Relaxed surfaces of BaTe2Cu4 (Cmmm)

Miller indices refer to the conventional cell with roughly a = 4.2 Å, b = 16.6 Å, c = 4.2 Å. A slab's termination, or an adsorbate's site, needn't be the most stable one. Unless it was free, the lattice is the bulk crystal's, which may come from another functional.

A (041) slab (4 Ba, 16 Cu and 8 Te atoms), relaxed in PBEsol with the first 12 atoms held:
28
Lattice="4.0901 0 0 -2.045 11.8117 0 0 0 26.5856" pbc="T T F"
Cu 0 6.435 11.307
Te 0 9.043 11.639
Ba 0 0 11.817
Te 2.045 2.768 11.996
Cu 2.045 5.377 12.328
Cu 2.045 7.859 12.783
Cu 0 6.804 13.802
Cu 0 9.285 14.258
Te 2.045 0.082 14.59
Ba 0 2.851 14.768
Te 2.045 5.619 14.947
Cu 2.045 8.228 15.279
Te 0 6.169 8.532
Cu 0 1.321 8.74
Cu 0 3.697 8.768
Te 0 11.631 8.78
Ba 2.045 8.766 8.978
Cu 2.045 2.476 9.432
Cu 2.045 5.164 9.891
Cu 0 4.063 11.16
Cu 2.045 10.599 15.425
Cu 0 9.498 16.695
Cu 2.045 0.375 17.154
Ba 0 5.897 17.608
Cu 0 1.53 17.845
Te 2.045 3.032 17.805
Cu 2.045 10.965 17.818
Te 2.045 8.494 18.054

A (151) slab (10 Ba, 40 Cu and 20 Te atoms), relaxed in PBEsol with the first 20 atoms held:
70
Lattice="11.2539 0 0 -1.4676 11.4935 0 0 0 26.8224" pbc="T T F"
Te 10.067 5.68 11.316
Te 9.333 11.426 11.316
Ba 6.795 5.253 12.309
Ba 6.061 10.999 12.309
Cu 1.898 0.233 13.336
Cu 1.532 3.107 13.337
Te 3.522 4.825 13.302
Cu 1.164 5.98 13.336
Cu 0.798 8.853 13.337
Te 2.788 10.572 13.302
Cu 10.929 1.405 13.487
Te 8.571 2.559 13.52
Cu 10.561 4.278 13.486
Cu 10.196 7.152 13.487
Te 7.837 8.306 13.52
Cu 9.827 10.025 13.486
Ba 5.299 2.132 14.513
Ba 4.565 7.879 14.513
Te 2.026 1.705 15.507
Te 1.292 7.452 15.507
Ba 0.353 0.008 8.095
Te 6.796 5.283 8.643
Te 1.091 3.117 8.717
Te 0.245 8.598 8.74
Te 6.327 11.054 8.717
Cu 1.887 10.451 9.35
Cu 5.307 0.376 9.416
Cu 3.039 1.581 9.356
Cu 2.532 5.01 9.444
Cu 4.571 6.301 9.437
Cu 2.447 7.542 9.384
Cu 4.202 9.535 9.385
Cu 4.764 3.925 9.473
Ba 8.203 8.187 9.844
Ba 8.923 2.777 9.878
Te 5.657 2.234 11.086
Te 5.057 8.033 11.207
Cu 0.229 10.019 11.241
Cu 3.533 0.433 11.316
Cu 1.3 1.738 11.269
Cu 3.223 3.183 11.328
Cu 0.946 4.264 11.281
Cu 0.6 7.483 11.262
Cu 2.859 6.366 11.417
Cu 2.552 8.956 11.373
Cu 9.234 1.019 15.405
Cu 8.073 9.922 15.45
Cu -0.107 3.121 15.541
Cu 8.87 4.202 15.494
Cu 8.56 6.952 15.507
Cu -0.461 5.647 15.554
Cu -0.857 8.859 15.581
Te 5.569 10.845 15.615
Cu -1.228 11.395 15.561
Te 6.436 5.15 15.736
Ba 3.17 4.608 16.945
Ba 2.422 10.691 16.978
Cu 7.329 3.459 17.35
Cu 7.522 1.083 17.385
Cu 9.561 2.375 17.378
Cu 6.786 7.008 17.407
Cu 6.424 9.344 17.437
Cu 8.178 11.337 17.439
Cu 9.054 5.804 17.466
Cu 8.739 8.427 17.473
Te -0.252 4.267 18.105
Te 4.298 7.824 18.106
Te -0.874 10.28 18.083
Te 5.297 2.102 18.179
Ba 0.487 7.377 18.727

A (130) slab (4 Ba, 16 Cu and 8 Te atoms), relaxed in PBEsol with the first 12 atoms held:
28
Lattice="4.103 0 0 0 10.4793 0 0 0 28.2642" pbc="T T F"
Te 2.052 5.106 11.909
Cu 0 8.829 12.076
Ba 0 2.395 12.474
Cu 0 6.44 12.873
Te 2.052 10.163 13.039
Cu 2.052 7.63 13.732
Cu 2.052 5.244 14.532
Te 2.052 2.711 15.225
Cu 0 6.434 15.391
Ba 0 0 15.79
Cu 0 4.045 16.189
Te 2.052 7.768 16.355
Te 2.052 7.58 8.282
Cu 2.052 10.091 8.307
Te 2.052 2.036 9.214
Ba 0 5.049 9.22
Cu 0 0.493 9.559
Cu 0 8.529 9.649
Cu 2.052 9.909 10.605
Cu 2.052 7.522 11.066
Cu 2.052 5.352 17.198
Cu 2.052 2.965 17.659
Cu 0 4.344 18.615
Cu 0 1.901 18.705
Ba 0 7.825 19.044
Te 2.052 0.359 19.05
Cu 2.052 2.783 19.957
Te 2.052 5.294 19.982

A (110) slab (4 Ba, 16 Cu and 8 Te atoms), relaxed in PBEsol:
28
Lattice="4.103 0 0 0 8.7383 0 0 0 30.832" pbc="T T F"
Te 2.052 2.711 7.713
Cu 2.052 4.901 8.941
Cu 0 3.52 9.051
Ba 0 0.451 9.442
Cu 2.052 3.206 10.574
Te 2.052 6.627 10.664
Cu 0 4.922 11.012
Te 2.052 1.182 12.051
Cu 0 2.931 12.385
Cu 2.052 4.533 12.641
Ba 0 7.591 13.373
Cu 2.052 2.549 14.247
Cu 0 3.937 14.668
Te 2.052 5.502 15.054
Te 2.052 0.365 15.778
Cu 0 1.93 16.164
Cu 2.052 3.318 16.585
Ba 0 7.014 17.459
Cu 2.052 1.334 18.191
Cu 0 2.935 18.447
Te 2.052 4.685 18.781
Cu 0 0.944 19.82
Te 2.052 7.978 20.168
Cu 2.052 2.66 20.258
Ba 0 5.416 21.39
Cu 0 2.346 21.781
Cu 2.052 0.965 21.891
Te 2.052 3.156 23.119

A (111) slab (8 Ba, 32 Cu and 16 Te atoms), relaxed in PBEsol with the first 22 atoms held:
56
Lattice="8.7383 0 0 -1.9144 11.4276 0 0 0 27.222" pbc="T T F"
Cu 4.364 0.722 11.593
Cu 3.887 3.579 11.593
Cu 3.407 6.436 11.593
Cu 2.93 9.293 11.593
Cu 2.46 1.867 12.774
Cu 1.979 4.723 12.774
Cu 1.502 7.58 12.774
Cu 1.022 10.437 12.774
Te 5.487 2.374 13.297
Te 4.53 8.088 13.297
Ba 6.824 5.535 13.611
Ba 5.867 11.249 13.611
Te 0.38 2.982 13.925
Te -0.578 8.696 13.925
Cu 3.887 0.633 14.448
Cu 3.407 3.489 14.448
Cu 2.93 6.346 14.448
Cu 2.45 9.203 14.448
Cu 1.979 1.777 15.629
Cu 1.502 4.634 15.629
Cu 1.022 7.491 15.629
Cu 0.545 10.348 15.629
Ba 1.397 0.369 7.39
Te 0.889 9.005 8.016
Te 1.847 3.491 8.063
Te 5.028 11.256 8.231
Cu 4.23 3.321 9.137
Cu 3.306 9.662 9.197
Cu 4.864 0.845 9.264
Cu 4.001 7.411 9.532
Cu 2.717 1.869 10.103
Te 5.399 5.351 10.063
Cu 1.727 7.897 10.105
Ba 6.862 8.616 10.124
Ba 7.726 2.794 10.177
Cu 2.272 4.66 10.237
Cu 1.282 10.56 10.165
Te 1.063 0.256 11.081
Te 0.319 6.027 11.059
Te 4.804 5.1 16.141
Te 3.634 10.756 16.163
Cu 3.595 0.696 16.985
Ba 6.879 2.562 17.045
Cu 3.149 3.487 17.119
Cu 2.67 6.223 17.057
Ba 5.829 8.168 17.098
Cu 2.226 8.887 17.117
Te 0.468 0.005 17.159
Cu -0.049 9.372 17.69
Cu 1.003 4.51 17.958
Cu 0.647 7.121 18.025
Cu 1.637 2.035 18.085
Te 7.662 5.527 18.991
Te 4.019 1.865 19.159
Te 3.063 7.778 19.206
Ba 4.47 4.987 19.832

A (061) slab (10 Ba, 40 Cu and 20 Te atoms), relaxed in PBEsol with the first 28 atoms held:
70
Lattice="8.1801 0 0 -2.045 14.9563 0 0 0 27.4533" pbc="T T F"
Cu 2.045 12.126 12.001
Cu 6.135 12.126 12.001
Cu 2.045 14.648 11.958
Cu 6.135 14.648 11.958
Te 2.045 9.503 12.19
Te 6.135 9.503 12.19
Ba 0 6.754 12.561
Ba 4.09 6.754 12.561
Te 2.045 4.005 12.933
Te 6.135 4.005 12.933
Cu 2.045 1.381 13.122
Cu 6.135 1.381 13.122
Cu 0 13.815 13.165
Cu 4.09 13.815 13.165
Cu 0 0.546 14.332
Cu 4.09 0.546 14.332
Cu 0 3.069 14.288
Cu 4.09 3.069 14.288
Te 2.045 12.88 14.521
Te 6.135 12.88 14.521
Ba 0 10.13 14.892
Ba 4.09 10.13 14.892
Te 2.045 7.381 15.263
Te 6.135 7.381 15.263
Cu 2.045 2.236 15.496
Cu 6.135 2.236 15.496
Cu 2.045 4.758 15.452
Cu 6.135 4.758 15.452
Ba 6.132 14.179 8.29
Te 0.075 11.753 8.404
Te 4.012 11.753 8.409
Te 2.042 5.65 9.233
Cu -0.02 9.439 9.324
Cu 4.107 9.438 9.326
Te 6.136 5.65 9.364
Cu 0.003 7.06 9.369
Cu 4.084 7.056 9.368
Cu 6.135 11.003 9.768
Cu 6.134 8.246 9.906
Cu 2.044 8.253 9.889
Cu 2.043 10.948 9.858
Ba 4.079 3.232 10.41
Te 2.057 0.613 10.496
Te 6.123 0.623 10.497
Ba 0.01 3.235 10.463
Cu 0.064 13.068 10.72
Cu 4.026 13.075 10.723
Cu -0.01 10.834 11.429
Cu 4.1 10.838 11.429
Cu -0.01 6.046 16.025
Cu 4.1 6.05 16.024
Cu 0.064 3.809 16.73
Cu 4.026 3.816 16.733
Te 0.012 1.305 16.956
Te 4.078 1.314 16.957
Ba 4.08 13.649 16.991
Ba 0.011 13.652 17.043
Cu 6.137 8.638 17.548
Cu 2.047 5.936 17.596
Cu 2.046 8.632 17.564
Cu 6.135 5.881 17.685
Cu -0.017 7.446 18.127
Cu 4.11 7.445 18.13
Cu 0.006 9.828 18.085
Cu 4.087 9.824 18.085
Te 6.134 11.234 18.089
Te 2.049 11.234 18.22
Te 0.079 5.132 19.045
Te 4.015 5.132 19.049
Ba 6.138 2.705 19.163
